Relaxed surfaces of SbP8 (C2/m)

Miller indices refer to the conventional cell with roughly a = 12.8 Å, b = 6.6 Å, c = 39.7 Å, beta = 112.4°. A slab's termination, or an adsorbate's site, needn't be the most stable one. Unless it was free, the lattice is the bulk crystal's, which may come from another functional.

A (100) slab (128 P and 16 Sb atoms), relaxed in r2SCAN+rVV10 with the first 62 atoms held:
144
Lattice="6.55 0 0 0 39.7182 0 0 0 28.5188" pbc="T T F"
P 1.637 16.827 11.746
P 4.913 16.827 11.746
P 3.275 32.773 11.949
P 0 18.291 11.962
P 3.275 18.29 11.962
P 0 32.796 11.962
P 1.649 34.246 12.196
P 4.901 34.246 12.196
P 1.638 21.299 12.409
P 4.912 21.299 12.409
P 0 22.763 12.623
P 3.275 22.763 12.623
P 0 37.199 12.558
P 3.275 37.272 12.661
P 1.595 38.666 12.989
P 4.955 38.666 12.989
Sb 1.411 5.197 13.052
Sb 5.139 5.197 13.052
P 1.638 25.771 13.072
P 4.912 25.771 13.072
P 0 27.234 13.284
P 3.275 27.236 13.286
P 1.634 30.236 13.738
P 4.916 30.236 13.738
P 0 8.419 13.934
P 3.275 8.405 13.872
P 0 31.705 13.949
P 3.275 31.697 13.94
P 1.643 9.882 14.105
P 4.907 9.882 14.105
Sb 1.802 2.428 14.259
Sb 4.748 2.428 14.259
P 1.643 34.691 14.413
P 4.907 34.691 14.413
P 0 12.869 14.57
P 3.275 12.877 14.579
P 0 36.155 14.584
P 3.275 36.169 14.647
P 1.634 14.338 14.781
P 4.916 14.338 14.781
P 0 17.34 15.235
P 3.275 17.338 15.233
P 1.638 18.803 15.446
P 4.912 18.803 15.446
P 1.595 5.908 15.529
P 4.955 5.908 15.529
Sb 1.411 39.377 15.467
Sb 5.139 39.377 15.467
P 3.275 7.302 15.857
P 0 21.811 15.895
P 3.275 21.81 15.896
P 0 7.375 15.961
P 1.638 23.274 16.11
P 4.912 23.274 16.11
P 1.649 10.328 16.323
P 4.901 10.328 16.323
P 0 11.778 16.557
P 3.275 11.801 16.57
P 0 26.283 16.556
P 3.275 26.284 16.557
P 1.637 27.747 16.772
P 4.913 27.747 16.772
Sb 1.895 1.973 7.744
Sb 4.655 1.973 7.744
P 0 5.873 7.863
P 3.275 5.864 7.93
P 1.636 7.345 8.075
P 4.914 7.345 8.075
P 0 10.434 8.613
P 3.275 10.426 8.609
P 1.641 11.88 8.855
P 4.909 11.88 8.855
P 0 14.9 9.325
P 3.275 14.901 9.326
P 1.637 16.354 9.545
P 4.913 16.354 9.545
P 1.679 3.472 9.755
P 4.871 3.472 9.755
P 0 4.888 9.894
P 3.275 4.967 10.003
P 0 19.384 9.991
P 3.275 19.384 9.99
P 1.637 20.838 10.207
P 4.913 20.838 10.207
P 1.627 7.827 10.287
P 4.923 7.827 10.287
P 3.275 9.272 10.549
P 0 9.29 10.556
P 0 23.856 10.653
P 3.275 23.856 10.653
P 1.638 25.31 10.871
P 4.912 25.31 10.871
P 1.639 12.326 11.067
P 4.911 12.326 11.067
P 0 13.789 11.29
P 3.275 13.791 11.292
P 0 28.324 11.313
P 3.275 28.328 11.316
Sb 1.647 1.278 11.382
Sb 4.903 1.278 11.382
P 1.635 29.779 11.537
P 4.915 29.779 11.537
P 1.635 14.794 16.984
P 4.915 14.794 16.984
Sb 1.633 3.744 17.155
Sb 4.917 3.744 17.155
P 0 16.25 17.207
P 3.275 16.245 17.204
P 0 30.811 17.238
P 3.275 30.81 17.236
P 1.638 32.276 17.456
P 4.912 32.276 17.456
P 1.638 19.264 17.648
P 4.912 19.264 17.648
P 0 20.718 17.865
P 3.275 20.718 17.866
P 0 35.346 17.999
P 3.275 35.359 18.003
P 1.637 23.737 18.311
P 4.913 23.737 18.311
P 1.63 36.809 18.261
P 4.92 36.809 18.261
P 0 25.191 18.527
P 3.275 25.191 18.528
P 3.275 -0.001 18.62
P 0 0.042 18.718
P 1.665 1.467 18.89
P 4.885 1.467 18.89
P 1.637 28.233 18.972
P 4.913 28.233 18.972
P 0 29.686 19.195
P 3.275 29.686 19.194
P 1.64 32.729 19.668
P 4.91 32.729 19.668
Sb 1.424 5.19 19.808
Sb 5.126 5.19 19.808
P 0 34.172 19.93
P 3.275 34.18 19.93
P 1.638 37.266 20.49
P 4.912 37.266 20.49
P 0 38.728 20.732
P 3.275 38.741 20.661
Sb 1.814 2.711 21.163
Sb 4.736 2.711 21.163

A (001) slab (64 P and 8 Sb atoms), relaxed in r2SCAN+rVV10 with the first 50 atoms held:
72
Lattice="6.55 0 0 -3.275 6.3907 0 0 0 48.2838" pbc="T T F"
P 0 3.021 12.18
P 3.275 3 12.195
P 0 4.444 13.944
P 3.275 4.433 13.947
P 1.635 1.474 14.795
P 4.915 1.474 14.795
P -1.634 3.692 15.222
P 1.634 3.692 15.222
P 0 0.712 16.067
P 3.275 0.717 16.064
P 0 2.131 17.827
P 3.275 2.133 17.826
P -1.637 5.553 18.678
P 1.637 5.553 18.678
P 1.638 1.379 19.1
P 4.912 1.379 19.1
P 0 4.797 19.95
P 3.275 4.798 19.949
P 0 6.212 21.711
P 3.275 6.212 21.711
P -1.638 3.241 22.563
P 1.638 3.241 22.563
P -1.637 5.458 22.984
P 1.637 5.458 22.984
P 0 2.486 23.836
P 3.275 2.487 23.836
P 0 3.901 25.598
P 3.275 3.901 25.597
P 1.638 0.928 26.447
P 4.912 0.928 26.447
P 1.638 3.145 26.87
P 4.912 3.145 26.87
P 0 0.177 27.72
P 3.275 0.175 27.721
P 0 1.595 29.481
P 3.275 1.591 29.484
P -1.641 5.007 30.325
P 1.641 5.007 30.325
P 1.635 0.834 30.752
P 4.915 0.834 30.752
P 0 4.265 31.6
P 3.275 4.254 31.603
P 0 5.698 33.352
P 3.275 5.677 33.367
P 1.632 2.689 34.19
P 4.918 2.689 34.19
P -1.626 4.91 34.62
P 1.626 4.91 34.62
P 0 1.912 35.468
P 3.275 1.975 35.479
P -1.586 6.269 7.109
P 1.586 6.269 7.109
Sb 1.942 2.422 7.343
Sb 4.608 2.422 7.343
P 0 5.378 8.337
P 3.275 5.528 8.297
P 3.275 0.35 10.126
P 0 0.412 10.129
P -1.651 3.789 10.921
P 1.651 3.789 10.921
P -1.643 5.99 11.388
P 1.643 5.99 11.388
P 0 3.439 37.203
P 3.275 3.497 37.201
Sb -1.6 6.299 38.042
Sb 1.6 6.299 38.042
P 1.648 2.478 38.336
P 4.902 2.478 38.336
Sb 1.614 3.146 40.765
Sb 4.936 3.146 40.765
Sb -1.79 6.131 40.854
Sb 1.79 6.131 40.854

A (201) slab (256 P and 32 Sb atoms), relaxed in r2SCAN+rVV10 with the first 140 atoms held:
288
Lattice="6.55 0 0 0 85.1172 0 0 0 25.3141" pbc="T T F"
P 1.68 3.623 10.673
P 4.87 3.623 10.673
P 1.595 46.181 10.673
P 4.955 46.181 10.673
P 0 5.048 10.804
P 1.626 8.11 10.845
P 4.924 8.11 10.845
P 3.275 47.607 10.804
P 1.649 50.669 10.845
P 4.901 50.669 10.845
P 3.275 5.135 10.896
P 0 9.603 10.885
P 3.275 9.579 10.875
P 1.64 12.617 10.89
P 4.91 12.617 10.89
P 0 14.094 10.904
P 3.275 14.099 10.906
P 1.637 17.136 10.927
P 4.913 17.136 10.927
P 0 18.616 10.937
P 3.275 18.615 10.937
P 0 47.694 10.896
P 0 52.137 10.875
P 3.275 52.161 10.885
P 1.635 55.176 10.89
P 4.915 55.176 10.89
P 0 56.658 10.906
P 3.275 56.653 10.904
P 1.638 59.694 10.927
P 4.912 59.694 10.927
P 0 61.173 10.937
P 3.275 61.174 10.937
P 1.638 21.657 10.962
P 4.912 21.657 10.962
P 0 23.136 10.971
P 3.275 23.137 10.97
P 1.638 26.177 10.998
P 4.912 26.177 10.998
P 0 27.656 11.004
P 3.275 27.657 11.005
P 1.634 30.692 11.037
P 4.916 30.692 11.037
P 0 32.175 11.041
P 3.275 32.167 11.034
P 1.637 64.216 10.962
P 4.913 64.216 10.962
P 0 65.695 10.97
P 3.275 65.695 10.971
P 1.637 68.736 10.998
P 4.913 68.736 10.998
P 0 70.216 11.005
P 3.275 70.214 11.004
P 1.641 73.25 11.037
P 4.909 73.25 11.037
P 0 74.725 11.034
P 3.275 74.734 11.041
P 1.643 35.198 11.087
P 4.907 35.198 11.087
P 0 36.671 11.053
P 3.275 36.693 11.112
P 1.632 77.756 11.087
P 4.918 77.756 11.087
P 3.275 79.23 11.053
P 0 79.252 11.112
Sb 1.411 39.984 11.479
Sb 5.139 39.984 11.479
Sb 1.864 82.543 11.479
Sb 4.686 82.543 11.479
Sb 1.637 1.613 12.657
Sb 4.912 1.613 12.657
Sb 1.637 44.171 12.657
Sb 4.912 44.171 12.657
Sb 1.411 5.8 13.835
Sb 5.139 5.8 13.835
Sb 1.864 48.359 13.835
Sb 4.686 48.359 13.835
P 3.275 9.091 14.202
P 1.643 10.586 14.228
P 4.907 10.586 14.228
P 0 51.649 14.202
P 1.632 53.145 14.228
P 4.918 53.145 14.228
P 0 9.113 14.262
P 0 13.609 14.273
P 3.275 13.617 14.28
P 1.634 15.092 14.277
P 4.916 15.092 14.277
P 0 18.128 14.31
P 3.275 18.127 14.309
P 1.638 19.607 14.317
P 4.912 19.607 14.317
P 0 22.648 14.343
P 3.275 22.647 14.344
P 3.275 51.672 14.262
P 0 56.176 14.28
P 3.275 56.167 14.273
P 1.641 57.651 14.277
P 4.909 57.651 14.277
P 0 60.685 14.309
P 3.275 60.687 14.31
P 1.637 62.165 14.317
P 4.913 62.165 14.317
P 0 65.206 14.344
P 3.275 65.206 14.343
P 1.638 24.127 14.352
P 4.912 24.127 14.352
P 0 27.169 14.377
P 3.275 27.169 14.377
P 1.637 28.648 14.387
P 4.913 28.648 14.387
P 0 31.69 14.41
P 3.275 31.685 14.408
P 1.64 33.167 14.424
P 4.91 33.167 14.424
P 0 36.181 14.429
P 3.275 36.205 14.439
P 3.275 40.649 14.418
P 1.637 66.686 14.352
P 4.913 66.686 14.352
P 0 69.728 14.377
P 3.275 69.727 14.377
P 1.638 71.207 14.387
P 4.912 71.207 14.387
P 0 74.243 14.408
P 3.275 74.248 14.41
P 1.635 75.726 14.424
P 4.915 75.726 14.424
P 3.275 78.74 14.429
P 0 78.764 14.439
P 0 83.208 14.418
P 1.626 37.674 14.469
P 4.924 37.674 14.469
P 0 40.736 14.51
P 1.649 80.233 14.469
P 4.901 80.233 14.469
P 3.275 83.294 14.51
P 1.68 42.161 14.641
P 4.87 42.161 14.641
P 1.595 84.72 14.641
P 4.955 84.72 14.641
Sb 1.835 83.232 7.33
Sb 4.715 83.232 7.33
Sb 1.86 2.575 8.297
Sb 4.69 2.575 8.297
Sb 1.392 45.083 8.355
Sb 5.158 45.083 8.355
P 0 5.854 8.695
P 1.631 7.343 8.727
P 4.919 7.343 8.727
P 3.275 48.42 8.685
P 1.643 49.907 8.721
P 4.907 49.907 8.721
P 3.275 5.873 8.757
P 0 10.392 8.774
P 3.275 10.382 8.768
P 1.641 11.857 8.772
P 4.909 11.857 8.772
P 0 14.903 8.802
P 3.275 14.904 8.803
P 1.637 16.374 8.811
P 4.913 16.374 8.811
P 0 19.424 8.836
P 3.275 19.424 8.835
P 1.637 20.894 8.847
P 4.913 20.894 8.847
P 0 48.446 8.752
P 0 52.944 8.763
P 3.275 52.951 8.768
P 1.635 54.417 8.771
P 4.915 54.417 8.771
P 0 57.463 8.799
P 3.275 57.462 8.797
P 1.638 58.932 8.809
P 4.912 58.932 8.809
P 0 61.982 8.833
P 3.275 61.982 8.833
P 1.638 63.452 8.846
P 4.912 63.452 8.846
P 3.275 79.936 8.837
P 0 23.945 8.87
P 3.275 23.944 8.869
P 1.638 25.415 8.882
P 4.912 25.415 8.882
P 0 28.461 8.903
P 3.275 28.465 8.905
P 1.636 29.933 8.92
P 4.914 29.933 8.92
P 0 32.996 8.944
P 3.275 32.975 8.933
P 0 66.503 8.866
P 3.275 66.504 8.867
P 1.637 67.974 8.881
P 4.913 67.974 8.881
P 0 71.025 8.901
P 3.275 71.02 8.898
P 1.64 72.492 8.918
P 4.91 72.492 8.918
P 0 75.517 8.921
P 3.275 75.538 8.931
P 0 80.036 8.907
P 1.647 34.458 8.965
P 4.903 34.458 8.965
P 0 37.482 8.958
P 3.275 37.543 9.041
P 1.628 76.997 8.963
P 4.922 76.997 8.963
P 1.607 38.975 9.086
P 4.943 38.975 9.086
P 1.693 81.449 9.163
P 4.857 81.449 9.163
Sb 1.477 85.013 9.808
Sb 5.073 85.013 9.808
Sb 1.836 42.555 10.109
Sb 4.714 42.555 10.109
Sb 1.836 3.229 15.205
Sb 4.714 3.229 15.205
Sb 1.477 45.888 15.506
Sb 5.073 45.888 15.506
P 1.607 6.809 16.228
P 4.943 6.809 16.228
P 1.693 49.452 16.151
P 4.857 49.452 16.151
P 3.275 8.241 16.273
P 1.647 11.326 16.349
P 4.903 11.326 16.349
P 0 8.302 16.356
P 0 12.788 16.37
P 3.275 12.809 16.381
P 1.636 15.851 16.394
P 4.914 15.851 16.394
P 0 17.323 16.411
P 3.275 17.319 16.409
P 1.638 20.369 16.432
P 4.912 20.369 16.432
P 0 21.839 16.444
P 3.275 21.84 16.445
P 0 50.866 16.408
P 1.628 53.904 16.351
P 4.922 53.904 16.351
P 0 55.384 16.393
P 3.275 55.363 16.383
P 1.64 58.409 16.396
P 4.91 58.409 16.396
P 0 59.877 16.413
P 3.275 59.881 16.416
P 1.637 62.928 16.433
P 4.913 62.928 16.433
P 0 64.398 16.448
P 3.275 64.397 16.447
P 1.637 24.89 16.468
P 4.913 24.89 16.468
P 0 26.36 16.478
P 3.275 26.361 16.479
P 1.637 29.411 16.504
P 4.913 29.411 16.504
P 0 30.881 16.513
P 3.275 30.88 16.511
P 1.641 33.927 16.542
P 4.909 33.927 16.542
P 0 35.392 16.54
P 3.275 35.402 16.546
P 3.275 50.966 16.477
P 1.638 67.449 16.468
P 4.912 67.449 16.468
P 0 68.919 16.481
P 3.275 68.919 16.481
P 1.638 71.969 16.505
P 4.912 71.969 16.505
P 0 73.438 16.515
P 3.275 73.44 16.517
P 1.635 76.484 16.544
P 4.915 76.484 16.544
P 3.275 77.95 16.546
P 1.631 38.441 16.587
P 4.919 38.441 16.587
P 0 39.93 16.619
P 3.275 39.911 16.557
P 0 77.957 16.551
P 1.643 80.995 16.593
P 4.907 80.995 16.593
P 0 82.455 16.562
P 3.275 82.482 16.629
Sb 1.392 0.701 16.96
Sb 5.158 0.701 16.96
Sb 1.86 43.209 17.017
Sb 4.69 43.209 17.017
Sb 1.835 47.669 17.984
Sb 4.715 47.669 17.984

A (115) slab (192 P and 24 Sb atoms), relaxed in r2SCAN+rVV10 with the first 77 atoms held:
216
Lattice="7.181 0 0 1.5077 51.457 0 0 0 26.7104" pbc="T T F"
P 5.978 16.867 11.114
P 6.54 11.32 11.246
P 4.496 49.753 11.302
Sb 5.084 2.041 11.392
P 7.18 5.786 11.481
P 5.136 44.218 11.537
P 5.698 38.671 11.67
P 6.261 33.119 11.786
P 4.471 47.608 11.825
P 6.825 27.565 11.9
P 7.388 22.013 12.015
P 5.066 42.051 11.958
P 0.771 16.464 12.135
P 5.624 36.502 12.07
P 6.186 30.949 12.182
P 1.772 44.741 12.23
P 1.338 10.922 12.267
P 6.749 25.396 12.295
P 2.316 39.199 12.341
P 7.313 19.843 12.408
Sb 0.672 0.918 12.537
P 0.695 14.292 12.524
P 2.872 33.654 12.456
Sb 7.781 48.16 12.521
Sb 2.195 5.056 12.631
P 3.434 28.102 12.569
P 1.658 42.569 12.604
P 1.285 8.745 12.662
P 3.996 22.549 12.682
P 2.228 37.03 12.733
P 4.555 16.999 12.795
P 5.097 11.464 12.911
P 2.793 31.484 12.85
P 5.602 5.949 13.018
P 3.358 25.932 12.964
P 3.922 20.379 13.078
P 4.487 14.829 13.192
P 5.057 9.294 13.312
P 2.963 47.659 13.437
Sb 3.59 0 13.473
P 5.725 3.798 13.508
P 3.632 42.163 13.633
P 4.202 36.628 13.753
P 4.767 31.078 13.868
P 3.087 45.508 13.927
P 5.331 25.525 13.981
P 3.592 39.993 14.035
P 5.895 19.973 14.095
P 6.461 14.427 14.213
P 4.134 34.458 14.15
P 7.03 8.888 14.341
P 4.693 28.908 14.263
P 7.403 42.712 14.283
Sb 6.493 46.401 14.315
Sb 0.908 3.297 14.424
P 5.255 23.355 14.376
P 7.994 37.165 14.421
Sb 8.017 50.539 14.408
P 5.817 17.803 14.489
P 1.376 31.614 14.537
P 6.373 12.258 14.604
P 6.917 6.716 14.715
P 1.94 26.061 14.65
P 7.351 40.535 14.679
P 2.503 20.508 14.763
P 7.918 34.993 14.81
P 3.065 14.955 14.875
P 1.3 29.444 14.93
P 3.622 9.406 14.988
P 1.864 23.892 15.045
P 4.218 3.849 15.12
P 2.428 18.338 15.159
P 2.991 12.786 15.276
P 3.553 7.239 15.408
P 1.509 45.671 15.464
P 4.193 1.704 15.643
Sb 3.605 49.416 15.554
P 7.169 48.237 7.003
P 7.73 42.748 7.16
P 3.096 10.145 7.317
P 1.095 37.206 7.282
P 7.002 2.068 7.434
P 1.652 31.655 7.397
P 2.216 26.098 7.51
P 3.275 14.872 7.646
P 2.771 20.532 7.621
Sb 0.867 6.027 7.68
Sb 4.81 8.509 7.841
P 6.165 0.157 7.882
P 7.974 46.566 7.928
P 5.249 48.771 8.024
P 1.364 41.078 8.064
P 5.748 43.201 8.102
P 1.917 35.538 8.179
P 6.286 37.65 8.218
Sb 2.234 0.926 8.308
P 2.477 29.989 8.292
P 6.839 32.096 8.33
Sb 3.551 4.935 8.433
P 4.05 13.119 8.445
P 3.04 24.431 8.404
P 7.403 26.54 8.443
P 3.595 18.86 8.507
P 4.759 46.684 8.512
P 0.78 20.974 8.559
P 5.31 41.111 8.622
P 1.456 9.958 8.732
P 1.338 15.399 8.654
P 5.865 35.556 8.739
P 6.426 30.001 8.853
P 6.989 24.445 8.966
P 7.547 18.879 9.082
P 0.895 13.32 9.189
Sb 6.65 3.839 9.272
P 4.633 0.294 9.394
P 1.501 7.819 9.391
P 6.636 46.255 9.606
P 7.188 40.707 9.714
P 7.745 35.157 9.83
P 1.125 29.605 9.945
P 6.206 49.601 9.924
Sb 2.285 50.618 9.939
P 6.685 44.081 9.965
P 1.689 24.046 10.056
P 7.233 38.531 10.072
P 3.233 46.833 10.123
Sb 3.888 7.223 10.184
P 2.805 12.854 10.206
P 2.25 18.473 10.163
P 7.789 32.98 10.182
P 1.171 27.427 10.294
P 3.823 41.272 10.255
Sb 2.359 3.113 10.384
P 1.733 21.868 10.407
P 4.378 35.719 10.371
P 2.675 10.675 10.506
P 2.286 16.295 10.511
P 4.939 30.164 10.484
P 3.172 44.635 10.491
P 5.503 24.61 10.597
P 3.74 39.086 10.631
P 6.062 19.049 10.714
P 6.614 13.495 10.833
P 4.3 33.536 10.753
P 4.863 27.982 10.868
P 7.168 7.925 10.997
P 5.427 22.429 10.981
P 2.135 40.139 15.706
P 2.698 34.581 15.848
P 3.261 29.028 15.964
P 1.429 43.541 15.976
P 3.825 23.474 16.078
P 2.048 37.964 16.121
P 4.389 17.92 16.194
P 2.621 32.4 16.235
P 4.951 12.37 16.316
P 3.186 26.846 16.348
P 5.866 40.767 16.336
P 6.389 35.148 16.416
P 5.512 6.823 16.455
P 3.749 21.292 16.461
P 6.954 29.585 16.536
Sb 6.273 48.366 16.498
P 4.311 15.737 16.576
P 4.874 10.185 16.691
P 7.518 24.029 16.651
P 5.854 38.587 16.665
P 5.432 4.624 16.84
P 0.899 18.474 16.762
P 6.435 32.972 16.776
Sb 6.373 0.977 16.856
P 1.459 12.918 16.872
P 7.001 27.407 16.889
Sb 4.807 44.364 16.907
P 2.007 7.39 16.984
P 7.564 21.851 17.001
P 2.481 1.777 17.053
P 0.945 16.297 17.116
P 1.509 10.743 17.232
P 2.034 5.214 17.321
P 4.139 51.08 17.607
P 7.736 38.148 17.744
P 7.206 43.732 17.659
Sb 2.345 48.101 17.837
P 1.134 32.57 17.865
P 1.7 27.009 17.98
P 2.262 21.453 18.093
P 2.824 15.897 18.208
P 6.799 41.632 18.205
P 3.389 10.346 18.326
P 7.314 36.06 18.272
P 4.506 38.189 18.314
P 3.889 4.774 18.442
P 7.9 30.475 18.388
P 5.082 32.582 18.424
P 1.286 24.915 18.503
P 5.648 27.021 18.539
Sb 4.925 46.797 18.493
Sb 6.59 50.642 18.486
P 1.846 19.358 18.615
P 2.399 13.805 18.728
P 6.211 21.467 18.652
P 2.952 8.256 18.846
P 6.771 15.919 18.766
P 3.384 2.68 18.924
P 7.334 10.38 18.884
P 0.647 4.884 18.96
Sb 4.483 42.406 18.954
P 2.595 50.412 18.951
P 5.318 36.504 19.196
P 5.905 30.914 19.318
P 6.473 25.354 19.435
P 7.034 19.799 19.548
P 7.591 14.249 19.664
P 1.393 3.157 19.831
P 0.971 8.709 19.79

A (201) slab (128 P and 16 Sb atoms), relaxed in r2SCAN+rVV10 with the first 45 atoms held:
144
Lattice="6.55 0 0 -3.275 42.5586 0 0 0 24.1363" pbc="T T F"
Sb 1.473 0 9.899
Sb 5.077 0 9.899
P 1.68 3.623 10.673
P 4.87 3.623 10.673
P 0 5.048 10.804
P 1.626 8.11 10.845
P 4.924 8.11 10.845
P 3.275 5.135 10.896
P 0 9.603 10.885
P 3.275 9.579 10.875
P 1.64 12.617 10.89
P 4.91 12.617 10.89
P 0 14.094 10.904
P 3.275 14.099 10.906
P 1.637 17.136 10.927
P 4.913 17.136 10.927
P 0 18.616 10.937
P 3.275 18.615 10.937
P -1.638 21.657 10.962
P 1.638 21.657 10.962
P 0 23.136 10.971
P 3.275 23.137 10.97
P -1.638 26.177 10.998
P 1.638 26.177 10.998
P 0 27.656 11.004
P 3.275 27.657 11.005
P -1.634 30.692 11.037
P 1.634 30.692 11.037
P 0 32.175 11.041
P 3.275 32.167 11.034
P -1.643 35.198 11.087
P 1.643 35.198 11.087
P 0 36.671 11.053
P 3.275 36.693 11.112
Sb -1.411 39.984 11.479
Sb 1.411 39.984 11.479
Sb 1.637 1.613 12.657
Sb 4.912 1.613 12.657
Sb 1.411 5.8 13.835
Sb 5.139 5.8 13.835
P 0 36.181 14.429
P 3.275 36.205 14.439
P 3.275 40.649 14.418
P -1.626 37.674 14.469
P 1.626 37.674 14.469
Sb -1.439 40.779 7.382
Sb 1.439 40.779 7.382
Sb 1.857 2.58 8.29
Sb 4.693 2.58 8.29
P 0 5.852 8.693
P 1.631 7.34 8.727
P 4.919 7.34 8.727
P 3.275 5.87 8.756
P 0 10.393 8.773
P 3.275 10.383 8.768
P 1.641 11.858 8.772
P 4.909 11.858 8.772
P 0 14.904 8.801
P 3.275 14.905 8.802
P 1.637 16.374 8.81
P 4.913 16.374 8.81
P 0 19.424 8.834
P 3.275 19.424 8.834
P 1.637 20.894 8.846
P 4.913 20.894 8.846
P 0 37.422 8.838
P 0 23.946 8.868
P 3.275 23.945 8.867
P -1.638 25.416 8.881
P 1.638 25.416 8.881
P 0 28.462 8.899
P 3.275 28.467 8.901
P -1.635 29.934 8.918
P 1.635 29.934 8.918
P 0 32.98 8.931
P 3.275 32.958 8.92
P 3.275 37.516 8.907
P -1.648 34.439 8.963
P 1.648 34.439 8.963
P -1.583 38.935 9.162
P 1.583 38.935 9.162
P 3.275 9.036 14.229
P 1.643 10.53 14.203
P 4.907 10.53 14.203
P 0 13.56 14.233
P 3.275 13.565 14.239
P 1.636 15.041 14.232
P 4.914 15.041 14.232
P 0 9.066 14.288
P 0 18.076 14.263
P 3.275 18.075 14.262
P 1.638 19.554 14.265
P 4.912 19.554 14.265
P 0 22.594 14.298
P 3.275 22.594 14.298
P -1.638 24.073 14.301
P 1.638 24.073 14.301
P 0 27.118 14.335
P 3.275 27.119 14.335
P -1.637 28.597 14.338
P 1.637 28.597 14.338
P 3.275 31.649 14.373
P 0 31.653 14.375
P -1.639 33.131 14.38
P 1.639 33.131 14.38
P 0 40.756 14.6
P -1.69 42.17 14.716
P 1.69 42.17 14.716
Sb 1.841 3.241 15.216
Sb 4.709 3.241 15.216
P 1.605 6.783 16.246
P 4.945 6.783 16.246
P 3.275 8.215 16.307
P 1.647 11.296 16.317
P 4.903 11.296 16.317
P 0 12.756 16.335
P 3.275 12.777 16.345
P 1.636 15.802 16.348
P 4.914 15.802 16.348
P 0 8.28 16.387
P 0 17.273 16.366
P 3.275 17.27 16.364
P 1.638 20.315 16.382
P 4.912 20.315 16.382
P 0 21.785 16.399
P 3.275 21.785 16.399
P -1.638 24.836 16.418
P 1.638 24.836 16.418
P 0 26.306 16.437
P 3.275 26.306 16.437
P -1.637 29.363 16.455
P 1.637 29.363 16.455
P 0 30.833 16.477
P 3.275 30.832 16.475
P -1.64 33.889 16.503
P 1.64 33.889 16.503
P 0 35.356 16.529
P 3.275 35.361 16.534
P -1.637 38.413 16.6
P 1.637 38.413 16.6
P 3.275 39.876 16.559
P 0 39.895 16.683
Sb 1.386 0.722 17.02
Sb 5.164 0.722 17.02

A (20-1) slab (128 P and 16 Sb atoms), relaxed in r2SCAN+rVV10 with the first 93 atoms held:
144
Lattice="6.55 0 0 -3.275 37.7561 0 0 0 31.7539" pbc="T T F"
P 0 8.895 11.649
P 3.275 8.875 11.632
P 1.637 15.987 11.636
P 4.913 15.987 11.636
P 0 34.665 11.777
P -1.68 35.99 12.319
P 1.68 35.99 12.319
P 1.64 11.776 12.535
P 4.91 11.776 12.535
P 0 18.887 12.55
P 3.275 18.888 12.55
P 0 13.185 12.98
P 3.275 13.189 12.983
P -1.637 20.3 12.991
P 1.637 20.3 12.991
P -1.632 31.842 13.103
P 1.632 31.842 13.103
Sb 1.411 4.396 13.359
Sb 5.139 4.396 13.359
P 3.275 33.26 13.501
P 0 33.264 13.565
P 1.637 16.087 13.891
P 4.913 16.087 13.891
P 0 23.202 13.904
P 3.275 23.201 13.903
Sb 1.802 1.472 14.118
Sb 4.748 1.472 14.118
P 0 17.499 14.333
P 3.275 17.499 14.332
P -1.638 24.614 14.346
P 1.638 24.614 14.346
P 0 7.44 14.735
P 3.275 7.436 14.671
Sb -1.864 36.304 14.877
Sb 1.864 36.304 14.877
P 1.643 8.859 15.133
P 4.907 8.859 15.133
P -1.638 20.401 15.245
P 1.638 20.401 15.245
P 0 27.511 15.253
P 3.275 27.515 15.256
P 0 21.813 15.686
P 3.275 21.813 15.686
P -1.635 28.924 15.701
P 1.635 28.924 15.701
P 1.595 4.71 15.917
P 4.955 4.71 15.917
P 0 11.736 16.06
P 3.275 11.742 16.07
P 3.275 6.036 16.46
P 1.634 13.154 16.498
P 4.916 13.154 16.498
P 0 6.092 16.573
P -1.638 24.713 16.601
P 1.638 24.713 16.601
P 0 31.825 16.604
P 3.275 31.805 16.587
P 0 26.125 17.039
P 3.275 26.127 17.041
P -1.649 33.221 17.062
P 1.649 33.221 17.062
Sb 1.637 2.208 17.228
Sb 4.912 2.208 17.228
P 1.649 8.952 17.393
P 4.901 8.952 17.393
P 0 16.048 17.416
P 3.275 16.046 17.415
P 0 10.348 17.851
P 3.275 10.368 17.868
P 1.638 17.46 17.854
P 4.912 17.46 17.854
P 0 36.081 17.882
P -1.634 29.019 17.957
P 1.634 29.019 17.957
P 3.275 36.137 17.996
P 0 30.437 18.395
P 3.275 30.431 18.386
P -1.595 37.462 18.538
P 1.595 37.462 18.538
P 1.635 13.249 18.754
P 4.915 13.249 18.754
P 0 20.36 18.769
P 3.275 20.36 18.769
P 0 14.662 19.202
P 3.275 14.658 19.199
P -1.638 21.772 19.21
P 1.638 21.772 19.21
P -1.643 33.314 19.322
P 1.643 33.314 19.322
P 0 34.733 19.72
P 3.275 34.737 19.784
P 0 24.674 20.122
P 3.275 24.674 20.123
Sb 1.812 2.325 7.365
Sb 4.738 2.325 7.365
Sb -1.833 37.399 8.279
Sb 1.833 37.399 8.279
P 0 5.988 8.39
P 3.275 5.973 8.447
P 1.635 7.389 8.883
P 4.915 7.389 8.883
P 1.669 3.226 9.787
P 4.881 3.226 9.787
P 0 10.276 9.86
P 3.275 10.269 9.852
P 0 4.602 10.16
P 3.275 4.642 10.26
P 1.641 11.676 10.288
P 4.909 11.676 10.288
Sb 1.648 0.564 11.112
Sb 4.902 0.564 11.112
P 1.627 7.478 11.157
P 4.923 7.478 11.157
P 0 14.579 11.202
P 3.275 14.581 11.203
P 3.275 34.619 11.632
P 1.638 17.571 20.1
P 4.912 17.571 20.1
P 0 18.973 20.543
P 3.275 18.973 20.543
P -1.637 26.109 20.515
P 1.637 26.109 20.515
P 0 29.172 21.412
P 3.275 29.171 21.407
Sb -1.451 37.261 21.362
Sb 1.451 37.261 21.362
P -1.637 21.897 21.46
P 1.637 21.897 21.46
P -1.638 30.613 21.746
P 1.638 30.613 21.746
P 0 23.303 21.905
P 3.275 23.303 21.905
P 0 33.849 22.345
P 3.275 33.937 22.347
P -1.638 26.366 22.766
P 1.638 26.366 22.766
P -1.593 35.211 23.043
P 1.593 35.211 23.043
P 0 27.781 23.19
P 3.275 27.783 23.185
P -1.647 31.077 23.949
P 1.647 31.077 23.949
P 0 32.51 24.229
P 3.275 32.534 24.221
